Relaxed structures from a DFT study of interstitial H near the interface of amorphous HfO2 on amorphous InGaZnO4

They can include metastable forms and reference structures, such as a clean host or a free molecule. Learned potentials proposed many of the starting structures, and made any amorphous part.

A periodic cell (Ga20HHf40In20O160Zn20, charge +1), relaxed in r2SCAN:
261
Lattice="11 0 0 0 11 0 0 0 26.3517" pbc="T T T"
O 7.861 1.029 0.065
O 6.054 8.392 0.109
In 1.724 9.318 0.212
O 5.179 0.09 0.464
O 4.38 5.708 0.452
Ga 0.901 4.334 0.724
O 3.434 8.269 0.667
In 9.516 2.175 0.86
O 10.441 5.625 0.945
Zn 5.26 2.023 0.971
O 0.21 7.987 1.105
O 7.639 9.752 1.535
Zn 7.016 7.518 1.6
O 7.217 5.438 1.685
In 4.841 9.558 1.792
In 9.707 9.568 1.842
O 0.748 10.308 1.847
In 1.896 1.038 1.885
Zn 7.272 0.592 2.039
O 0.802 2.846 2.005
O 1.87 5.337 2.038
O 3.685 2.137 2.201
In 3.642 6.639 2.203
Ga 9.02 5.501 2.273
O 8.825 7.445 2.344
O 6.618 2.436 2.358
Ga 0.629 6.751 2.438
O 9.244 0.868 2.645
O 9.259 3.655 2.649
Zn 3.018 3.817 2.791
O 5.384 7.765 2.783
O 3.195 10.424 2.845
Zn 6.188 4.243 2.856
O 1.957 7.817 3.111
O 5.861 10.865 3.366
O 4.52 4.915 3.465
Ga 1.576 9.6 3.561
Zn 4.251 0.896 3.65
O 10.513 5.891 3.683
Zn 8.124 2.477 3.808
In 0.178 3.819 3.805
O 10.35 9.31 3.917
O 1.218 0.624 4.126
O 7.681 6.021 4.528
In 9.144 7.623 4.527
In 10.162 0.394 4.578
O 2.17 3.763 4.62
In 5.816 7.25 4.756
Ga 6.821 10.419 4.843
O 3.672 6.889 4.908
H 2.997 2.542 5.041
O 6.748 3.313 5.01
O 7.316 8.706 5.014
O 8.135 0.724 5.24
O 10.235 2.641 5.206
O 3.636 1.786 5.349
O 2.013 9.408 5.437
In 3.691 4.927 5.55
Ga 7.269 4.846 5.879
Zn 5.45 2.198 6.016
In 1.889 0.494 6.145
Ga 2.993 8.027 6.139
O 5.803 0.171 6.21
O 5.653 5.668 6.302
O 9.904 7.504 6.483
O 10.872 10.71 6.504
O 4.757 8.488 6.698
Zn 0.361 8.765 6.802
Ga 10.631 3.051 6.961
Ga 7.752 1.034 7.092
O 0.084 4.765 7.418
O 8.334 4.887 7.385
O 1.825 7.414 7.398
Ga 4.855 10.169 7.442
O 3.299 4.496 7.545
O 0.98 1.891 7.615
Ga 9.759 6.086 7.597
O 6.448 2.263 7.68
Zn 5.55 6.995 7.745
O 3.105 10.71 7.702
O 9.185 2.182 7.782
O 8.413 10.605 8.039
Zn 1.746 5.596 8.111
In 10.357 0.372 8.467
O 7.196 7.269 8.691
O 0.58 9.525 8.826
In 7.772 3.484 8.935
O 5.747 10.436 8.986
Zn 2.006 2.25 9.175
O 4.493 6.438 9.246
Ga 4.193 4.526 9.257
O 10.255 6.665 9.33
In 7.534 9.2 9.254
Ga 2.359 9.98 9.276
Zn 5.478 1.384 9.437
O 3.917 2.666 9.534
O 6.08 4.478 9.999
O 3.643 8.898 9.993
O 2.388 5.379 10.094
Ga 10.88 8.327 10.078
O 2.129 0.455 10.29
O 7.149 1.961 10.271
O 10.066 0.924 10.421
Ga 3.143 7.128 10.535
O 9.006 3.966 10.587
In 6.316 6.596 10.562
O 9.255 9.036 10.586
Ga 9.619 5.688 10.787
O 1.331 2.745 10.948
O 1.391 7.905 11.061
O 6.462 8.78 11.073
Ga 4.89 9.823 11.132
O 5.034 0.649 11.292
In 8.277 0.647 11.369
Zn 0.629 0.603 11.573
In 3.376 1.832 11.579
Ga 1.693 4.401 11.64
O 8.171 6.439 11.614
Zn 6.745 3.335 11.708
O 10.993 5.207 11.902
O 4.527 6.734 11.864
O 3.489 3.913 12.128
In 9.852 3.218 12.449
In 8.582 8.444 12.552
O 0.252 9.928 12.553
O 4.21 9.392 12.802
O 7.913 2.162 12.885
Ga 4.45 5.224 12.886
Ga 1.049 8.314 12.962
O 8.034 10.489 13.022
O 6.178 4.53 13.134
O 10.765 1.543 13.195
O 2.626 0.995 13.321
O 2.005 6.68 13.435
O 10.381 7.469 13.351
Zn 5.519 8.259 13.515
O 1.167 3.902 13.583
Zn 7.754 5.782 13.715
O 7.214 7.616 13.837
O 9.379 4.592 13.98
Zn 10.278 10.703 13.965
Hf 0.215 5.711 14.127
Zn 3.261 10.312 14.166
Hf 1.422 2.111 14.468
Hf 7.412 0.957 14.626
O 4.25 5.51 14.713
O 1.837 8.846 14.733
O 5.647 2.249 15.058
Hf 2.979 7.127 15.264
O 4.703 8.205 15.334
Hf 5.661 4.227 15.397
O 8.963 10.869 15.384
O 0.662 0.303 15.514
O 8.422 2.345 15.718
O 7.337 5.189 15.671
O 6.082 10.82 15.721
O 2.873 2.61 15.839
O 1.639 5.648 15.82
O 0.081 2.783 15.924
O 10.189 6.003 15.908
O 3.34 10.725 16.064
Hf 9.182 4.255 16.195
Hf 4.518 1.255 16.518
Hf 9.994 1.147 16.572
Hf 1.298 9.724 16.717
Hf 5.837 9.032 16.782
O 7.512 8.037 16.925
O 2.394 7.843 17.132
O 10.798 8.248 17.129
O 5.372 4.265 17.33
Hf 0.593 6.4 17.442
Hf 1.76 3.34 17.477
O 10.88 4.328 17.648
O 10.473 10.593 17.824
O 5.086 7.395 17.914
O 5.845 1.457 18.03
O 8.303 4.607 17.964
Hf 6.744 6.097 18.145
Hf 9.036 8.743 18.136
O 9.327 1.978 18.298
O 3.464 2.265 18.258
O 2.241 10.247 18.354
O 2.11 5.13 18.548
O 5.095 9.911 18.526
O 7.953 10.392 18.557
O 1.021 1.966 18.655
Hf 3.541 8.483 19.007
Hf 5.209 3.202 19.143
O 8.116 7.17 19.194
Hf 9.823 3.781 19.305
O 10.588 6.108 19.32
Hf 9.659 0.42 19.638
Hf 6.303 0.24 19.741
Hf 2.553 0.829 19.674
O 5.84 5.275 19.697
O 1.664 7.755 19.685
O 9.977 8.9 19.977
O 6.836 2.485 20.152
O 4.552 1.26 20.368
Hf 1.388 5.748 20.37
O 0.499 0.16 20.612
O 8.639 4.777 20.557
O 2.987 9.909 20.614
O 0.429 4.016 20.723
O 4.264 7.583 20.658
O 9.677 2.201 20.764
O 4.158 3.817 20.784
O 8.104 0.158 20.921
Hf 9.263 6.697 20.907
Hf 0.798 9.108 21.031
O 2.265 1.98 21.378
O 5.979 9.911 21.442
Hf 4.68 5.704 21.579
Hf 7.527 3.519 21.719
O 0.168 7.01 21.752
Hf 0.376 2.221 21.861
O 7.889 7.816 21.853
O 2.555 5.915 21.983
Hf 4.178 9.207 22.244
Hf 4.118 2.319 22.309
O 6.52 5.188 22.284
Hf 7.89 9.766 22.386
O 2.08 8.671 22.601
O 10.061 9.541 22.568
O 4.022 0.208 22.832
O 6.155 2.396 22.868
O 8.972 5.662 22.883
O 5.092 7.372 23.095
O 4.158 4.273 23.208
O 8.695 2.901 23.259
Hf 1.537 6.943 23.441
O 0.611 0.804 23.452
O 0.398 3.383 23.518
Hf 7.252 6.708 23.554
O 8.507 0.113 24.011
O 7.266 8.741 24.12
O 3.253 2.107 24.289
Hf 9.699 4.407 24.335
Hf 10.394 10.413 24.357
O 3.953 9.252 24.513
O 6.116 0.283 24.559
Hf 7.298 1.977 24.567
O 0.104 6.007 24.612
O 2.958 6.322 24.704
Hf 4.119 0.23 24.852
O 5.894 5.818 24.888
O 0.605 8.623 24.872
Hf 1.202 2.063 24.995
Hf 4.023 4.341 25.172
O 8.488 6.316 25.297
Hf 4.582 7.406 25.307
O 8.268 3.563 25.638
O 5.586 3.048 25.708
Hf 7.271 10.004 25.778
O 10.781 0.82 25.919
O 10.766 3.364 25.936
Hf 10.16 7.269 25.858
O 9.301 9.245 25.9
O 2.29 3.669 26.032
O 2.377 0.379 26.114
Zn 6.921 4.854 26.223

A periodic cell (Ga20HHf40In20O160Zn20, charge -1), relaxed in r2SCAN:
261
Lattice="11 0 0 0 11 0 0 0 26.3517" pbc="T T T"
O 7.874 1.155 0.068
O 6.061 8.436 0.102
In 1.723 9.329 0.225
O 5.178 0.102 0.435
O 4.385 5.734 0.382
O 3.454 8.3 0.63
Ga 0.823 4.363 0.679
O 10.317 5.576 0.793
Zn 5.19 2.061 0.857
In 9.604 2.141 0.926
O 0.21 7.933 1.115
O 7.679 9.867 1.487
Zn 6.935 7.473 1.567
O 7.163 5.41 1.659
In 9.7 9.494 1.838
In 4.838 9.604 1.821
O 0.737 10.28 1.827
In 1.847 1.06 1.942
O 0.654 2.845 1.933
O 1.82 5.403 1.931
O 3.554 2.269 2.008
Zn 7.288 0.665 2.091
In 3.664 6.621 2.144
Ga 8.991 5.543 2.178
O 8.741 7.462 2.247
O 6.295 2.33 2.467
Ga 0.7 6.82 2.514
O 9.189 3.712 2.617
O 9.195 0.983 2.748
Zn 2.977 3.873 2.846
O 5.352 7.786 2.778
O 3.257 10.575 2.829
Zn 6.233 4.204 2.923
O 2.063 7.886 3.077
Zn 4.584 1.265 3.407
O 4.54 4.987 3.388
O 5.896 10.814 3.381
O 10.457 5.973 3.602
Ga 1.738 9.674 3.58
In 0.083 3.87 3.777
O 10.19 9.273 3.906
O 1.151 0.547 4.045
Zn 8.343 2.467 3.951
O 1.972 4.041 4.514
O 7.641 6.017 4.49
In 9.062 7.609 4.525
In 10.155 0.292 4.631
In 5.719 7.173 4.753
Ga 6.78 10.357 4.894
O 4.17 2.538 4.97
O 6.957 3.316 4.988
O 3.618 6.778 5.005
O 7.225 8.63 5.062
O 10.173 2.651 5.201
O 8.142 0.608 5.326
H 3.365 2.114 5.387
O 1.975 9.341 5.448
In 3.675 4.749 5.534
Ga 7.319 4.866 5.883
Zn 5.684 2.194 6.032
In 1.936 0.55 6.162
Ga 2.96 7.974 6.191
O 5.797 0.132 6.269
O 5.655 5.566 6.312
O 9.891 7.501 6.479
O 10.904 10.714 6.547
O 4.742 8.428 6.722
Zn 0.355 8.777 6.806
Ga 10.604 3.042 6.971
Ga 7.783 0.948 7.16
O 0.076 4.761 7.417
O 8.344 4.895 7.412
O 1.796 7.421 7.492
Ga 4.826 10.114 7.472
O 3.276 4.45 7.583
Ga 9.774 6.09 7.601
Zn 5.536 6.921 7.732
O 0.86 1.898 7.779
O 6.475 2.193 7.75
O 9.155 2.168 7.796
O 3.08 10.566 7.774
Zn 1.75 5.57 8.089
O 8.461 10.573 8.157
In 10.396 0.397 8.536
O 7.175 7.223 8.707
In 7.775 3.462 8.941
O 0.546 9.524 8.895
O 5.744 10.366 9.027
Zn 2.03 2.224 9.208
Ga 4.183 4.482 9.263
O 4.492 6.393 9.267
In 7.533 9.14 9.281
Ga 2.345 9.909 9.333
Zn 5.484 1.327 9.444
O 10.236 6.651 9.354
O 3.927 2.618 9.577
O 6.077 4.437 10.021
O 2.393 5.333 10.14
Ga 10.864 8.301 10.103
O 3.64 8.835 10.065
O 7.14 1.941 10.298
O 2.154 0.4 10.354
O 10.033 0.948 10.509
O 9.016 3.94 10.584
In 6.311 6.547 10.565
Ga 3.138 7.075 10.558
O 9.242 9.004 10.642
Ga 9.627 5.657 10.799
O 1.336 2.687 11.009
O 1.375 7.868 11.085
O 6.474 8.724 11.123
Ga 4.901 9.779 11.142
O 5.081 0.601 11.334
In 8.218 0.575 11.372
Zn 0.628 0.589 11.592
In 3.402 1.768 11.6
O 8.168 6.385 11.638
Zn 6.718 3.284 11.716
Ga 1.71 4.35 11.664
O -0.001 5.161 11.916
O 4.538 6.694 11.898
O 3.511 3.85 12.158
In 9.843 3.149 12.407
In 8.56 8.4 12.576
O 0.27 9.92 12.585
O 4.22 9.357 12.821
O 7.904 2.115 12.901
Ga 4.456 5.175 12.896
Ga 1.047 8.295 12.969
O 8.051 10.454 13.069
O 6.182 4.481 13.154
O 10.777 1.533 13.253
O 2.669 0.973 13.369
O 10.383 7.44 13.354
O 2.008 6.664 13.452
Zn 5.512 8.185 13.496
O 1.217 3.897 13.605
Zn 7.771 5.729 13.686
O 7.209 7.559 13.866
O 9.399 4.537 13.972
Zn 10.254 10.686 13.964
Hf 0.221 5.679 14.114
Zn 3.283 10.277 14.181
Hf 1.44 2.099 14.466
Hf 7.426 0.941 14.638
O 4.255 5.486 14.722
O 1.839 8.826 14.747
O 5.659 2.233 15.076
Hf 2.979 7.104 15.268
O 4.702 8.18 15.332
Hf 5.673 4.211 15.397
O 8.975 10.856 15.414
O 0.683 0.297 15.532
O 8.444 2.334 15.72
O 7.351 5.168 15.655
O 6.085 10.81 15.725
O 2.894 2.599 15.849
O 1.647 5.621 15.835
O 0.114 2.783 15.937
O 10.195 5.995 15.892
O 3.36 10.695 16.079
Hf 9.19 4.246 16.183
Hf 4.519 1.244 16.525
Hf 10.019 1.147 16.575
Hf 1.303 9.717 16.714
Hf 5.828 9.027 16.769
O 7.511 8.044 16.917
O 2.392 7.834 17.136
O 10.79 8.25 17.115
O 5.385 4.281 17.332
Hf 0.586 6.401 17.432
Hf 1.766 3.352 17.465
O 10.881 4.335 17.645
O 10.476 10.592 17.829
O 8.305 4.613 17.946
O 5.085 7.4 17.912
O 5.852 1.47 18.027
Hf 6.745 6.103 18.137
Hf 9.034 8.758 18.126
O 9.33 1.98 18.289
O 3.468 2.274 18.26
O 2.238 10.26 18.349
O 2.109 5.143 18.546
O 5.098 9.924 18.513
O 1.024 1.976 18.641
O 7.952 10.403 18.557
Hf 3.539 8.502 18.998
Hf 5.214 3.216 19.142
O 8.112 7.186 19.184
Hf 9.824 3.783 19.293
O 10.588 6.136 19.303
Hf 9.663 0.426 19.637
Hf 6.308 0.255 19.737
Hf 2.553 0.847 19.673
O 5.841 5.295 19.689
O 1.663 7.779 19.68
O 9.972 8.924 19.966
O 6.846 2.516 20.145
O 4.56 1.282 20.361
Hf 1.384 5.77 20.361
O 8.631 4.794 20.514
O 0.507 0.17 20.599
O 4.261 7.603 20.636
O 2.997 9.934 20.6
O 9.694 2.21 20.741
O 0.42 4.041 20.709
O 4.15 3.839 20.766
O 8.103 0.186 20.918
Hf 9.26 6.708 20.895
Hf 0.792 9.127 21.021
O 2.264 2.001 21.369
O 5.981 9.933 21.425
Hf 4.675 5.731 21.568
Hf 7.538 3.558 21.716
O 0.161 7.037 21.736
O 7.909 7.854 21.841
Hf 0.374 2.248 21.866
O 2.549 5.949 21.967
Hf 4.183 9.238 22.233
Hf 4.122 2.348 22.303
O 6.514 5.22 22.263
Hf 7.896 9.797 22.393
O 2.074 8.708 22.586
O 10.059 9.566 22.559
O 4.029 0.244 22.816
O 6.161 2.446 22.848
O 8.957 5.654 22.825
O 5.083 7.402 23.051
O 8.74 2.887 23.206
O 4.144 4.309 23.179
O 0.599 0.824 23.44
Hf 1.529 6.981 23.433
O 0.422 3.411 23.495
Hf 7.251 6.748 23.533
O 8.512 0.13 24.026
O 7.216 8.795 24.099
O 3.258 2.142 24.279
Hf 9.691 4.435 24.309
Hf 10.399 10.416 24.369
Hf 7.324 2.032 24.549
O 3.974 9.283 24.465
O 6.118 0.357 24.56
O 0.098 6.027 24.567
O 2.96 6.367 24.672
Hf 4.114 0.254 24.845
O 5.892 5.883 24.846
O 0.619 8.631 24.869
Hf 1.197 2.062 24.992
Hf 3.96 4.385 25.14
O 8.478 6.415 25.209
Hf 4.597 7.452 25.281
O 8.185 3.694 25.5
O 5.559 3.124 25.662
Hf 10.153 7.274 25.841
Hf 7.271 10.067 25.781
O 10.794 0.79 25.918
O 10.704 3.322 25.876
O 9.3 9.25 25.87
O 2.209 3.738 25.954
O 2.371 0.39 26.069
Zn 6.801 4.852 26.214

A periodic cell (Ga20HHf40In20O160Zn20, net moment 1 μB), relaxed in r2SCAN:
261
Lattice="11 0 0 0 11 0 0 0 26.3517" pbc="T T T"
O 7.874 1.134 0.078
O 6.044 8.462 0.098
In 1.701 9.354 0.229
O 4.384 5.758 0.398
O 5.158 0.142 0.461
O 3.432 8.326 0.639
Ga 0.847 4.374 0.69
O 10.351 5.618 0.831
Zn 5.201 2.083 0.88
In 9.598 2.163 0.896
O 0.19 7.973 1.123
O 7.698 9.825 1.473
O 7.187 5.481 1.608
Zn 6.949 7.552 1.583
In 4.806 9.621 1.813
In 1.872 1.079 1.939
In 9.708 9.499 1.86
O 0.739 10.314 1.869
Zn 7.274 0.64 2.024
O 0.674 2.849 1.953
O 1.822 5.413 1.952
O 3.59 2.278 2.064
In 3.634 6.656 2.141
Ga 8.997 5.575 2.2
O 8.744 7.483 2.31
O 6.371 2.412 2.473
Ga 0.668 6.817 2.507
O 9.199 3.737 2.585
Zn 6.122 4.301 2.705
O 9.149 1.025 2.757
O 5.334 7.807 2.78
Zn 2.944 3.885 2.863
O 3.247 10.589 2.884
O 2.022 7.901 3.083
O 5.929 10.854 3.307
O 4.513 5.013 3.38
Zn 4.551 1.225 3.458
O 10.452 5.969 3.627
Ga 1.694 9.682 3.589
Zn 8.135 2.539 3.745
In 0.053 3.853 3.793
O 10.163 9.324 3.94
O 1.146 0.57 4.116
O 1.952 4.007 4.543
O 7.625 6.005 4.493
In 9.023 7.636 4.547
In 10.086 0.367 4.637
In 5.687 7.143 4.742
Ga 6.692 10.35 4.888
O 4.152 2.547 5
O 3.575 6.756 4.989
O 7.008 3.232 5.107
O 7.159 8.626 5.073
O 10.203 2.614 5.228
O 8.071 0.523 5.407
H 3.317 2.183 5.373
O 1.937 9.33 5.461
In 3.657 4.741 5.552
Ga 7.303 4.842 5.877
O 5.436 0.114 6.015
Zn 5.7 2.111 6.027
In 1.837 0.456 6.183
Ga 2.915 7.938 6.182
O 5.632 5.549 6.302
O 9.845 7.496 6.496
O 10.836 10.711 6.568
O 4.682 8.392 6.724
Zn 0.3 8.762 6.827
Ga 10.648 3.046 6.969
Ga 7.919 0.981 7.2
O 0.066 4.763 7.435
O 8.318 4.887 7.422
Ga 4.773 10.105 7.395
O 1.753 7.408 7.488
O 3.251 4.432 7.593
Ga 9.742 6.08 7.618
O 0.931 1.881 7.727
O 6.513 2.092 7.744
Zn 5.53 6.918 7.723
O 3.039 10.605 7.76
O 9.227 2.193 7.853
Zn 1.735 5.567 8.12
O 8.509 10.61 8.249
In 10.449 0.403 8.597
O 7.175 7.216 8.688
In 7.761 3.455 8.946
O 0.549 9.514 8.893
O 5.776 10.365 8.875
Zn 2.062 2.224 9.195
Ga 4.187 4.472 9.263
O 4.486 6.383 9.255
In 7.519 9.138 9.256
Ga 2.345 9.904 9.334
Zn 5.506 1.278 9.417
O 10.228 6.647 9.362
O 3.958 2.601 9.556
O 6.079 4.435 9.999
O 3.649 8.834 10.039
O 2.389 5.33 10.136
Ga 10.856 8.297 10.114
O 2.143 0.397 10.338
O 7.136 1.93 10.308
O 10.062 0.98 10.547
Ga 3.141 7.068 10.549
O 8.982 3.94 10.606
In 6.313 6.546 10.554
O 9.236 9.013 10.638
Ga 9.621 5.65 10.81
O 1.367 2.686 10.984
O 1.386 7.874 11.074
O 6.459 8.731 11.086
Ga 4.876 9.737 11.178
O 5.062 0.552 11.276
In 8.236 0.567 11.37
Zn 0.661 0.593 11.625
In 3.422 1.768 11.581
O 8.164 6.398 11.633
Zn 6.748 3.289 11.717
Ga 1.719 4.342 11.664
O 0 5.139 11.909
O 4.541 6.691 11.878
O 3.533 3.849 12.131
In 9.845 3.137 12.412
In 8.574 8.404 12.579
O 0.272 9.909 12.58
O 4.207 9.325 12.846
O 7.919 2.106 12.901
Ga 4.468 5.175 12.886
Ga 1.057 8.287 12.967
O 6.195 4.484 13.142
O 8.03 10.446 13.059
O 2.675 0.967 13.344
O 10.798 1.535 13.262
O 10.391 7.427 13.337
O 2.014 6.659 13.443
Zn 5.525 8.186 13.536
O 1.243 3.895 13.595
Zn 7.778 5.727 13.686
O 7.223 7.561 13.866
O 9.408 4.533 13.969
Zn 10.295 10.681 13.982
Hf 0.229 5.67 14.111
Zn 3.274 10.278 14.191
Hf 1.466 2.102 14.468
Hf 7.44 0.934 14.637
O 4.265 5.488 14.709
O 1.841 8.82 14.746
O 5.676 2.231 15.073
Hf 2.984 7.1 15.266
Hf 5.676 4.208 15.397
O 4.708 8.175 15.353
O 8.995 10.853 15.404
O 0.701 0.291 15.528
O 7.358 5.16 15.649
O 8.463 2.329 15.717
O 6.098 10.805 15.726
O 2.919 2.603 15.844
O 1.656 5.616 15.83
O 0.14 2.78 15.934
O 10.204 5.99 15.887
O 3.367 10.698 16.082
Hf 9.193 4.245 16.183
Hf 4.535 1.241 16.524
Hf 10.036 1.148 16.571
Hf 1.308 9.709 16.72
Hf 5.841 9.027 16.782
O 7.518 8.034 16.92
O 2.397 7.827 17.135
O 10.797 8.242 17.117
O 5.392 4.284 17.332
Hf 0.594 6.394 17.429
Hf 1.777 3.348 17.464
O 10.888 4.329 17.643
O 10.486 10.589 17.825
O 8.311 4.613 17.949
O 5.095 7.401 17.926
O 5.865 1.471 18.027
Hf 6.752 6.101 18.142
Hf 9.041 8.751 18.126
O 9.342 1.978 18.285
O 3.478 2.271 18.257
O 2.244 10.251 18.355
O 2.117 5.137 18.546
O 5.102 9.927 18.518
O 1.035 1.97 18.639
O 7.958 10.397 18.553
Hf 3.549 8.496 19.002
Hf 5.218 3.215 19.142
O 8.122 7.181 19.188
Hf 9.832 3.783 19.294
O 10.597 6.127 19.306
Hf 9.671 0.424 19.63
Hf 6.315 0.256 19.735
Hf 2.564 0.843 19.668
O 5.85 5.289 19.696
O 1.675 7.772 19.682
O 9.982 8.917 19.968
O 6.851 2.512 20.146
O 4.568 1.282 20.363
Hf 1.392 5.763 20.36
O 8.646 4.792 20.528
O 0.513 0.17 20.603
O 4.27 7.602 20.645
O 3.003 9.932 20.604
O 9.702 2.205 20.738
O 0.431 4.033 20.713
O 4.158 3.838 20.771
O 8.111 0.184 20.913
Hf 9.271 6.712 20.894
Hf 0.806 9.124 21.015
O 2.275 1.995 21.368
O 5.988 9.935 21.429
Hf 4.678 5.729 21.569
Hf 7.534 3.558 21.709
O 0.171 7.035 21.737
O 7.909 7.852 21.837
Hf 0.385 2.234 21.856
O 2.556 5.944 21.97
Hf 4.188 9.242 22.235
Hf 4.126 2.347 22.306
O 6.518 5.221 22.269
Hf 7.901 9.796 22.382
O 2.08 8.707 22.588
O 10.062 9.567 22.56
O 4.04 0.247 22.823
O 8.966 5.669 22.841
O 6.165 2.44 22.858
O 5.088 7.41 23.062
O 8.733 2.894 23.203
O 4.152 4.305 23.191
O 0.615 0.824 23.448
Hf 1.539 6.979 23.429
O 0.425 3.404 23.494
Hf 7.253 6.751 23.526
O 8.513 0.137 24.021
O 7.23 8.791 24.095
O 3.26 2.136 24.287
Hf 9.715 4.422 24.289
Hf 10.405 10.421 24.357
Hf 7.323 2.024 24.546
O 3.965 9.29 24.476
O 6.12 0.346 24.576
O 0.104 6.029 24.568
O 2.964 6.368 24.68
O 5.887 5.884 24.846
Hf 4.118 0.258 24.853
O 0.626 8.639 24.872
Hf 1.211 2.074 24.995
Hf 3.99 4.395 25.153
O 8.473 6.407 25.233
Hf 4.592 7.46 25.282
O 8.239 3.654 25.527
O 5.584 3.129 25.676
Hf 10.16 7.277 25.833
Hf 7.294 10.049 25.764
O 10.794 0.808 25.921
O 10.739 3.353 25.887
O 9.31 9.251 25.853
O 2.244 3.733 25.983
O 2.373 0.403 26.1
Zn 6.907 4.905 26.153
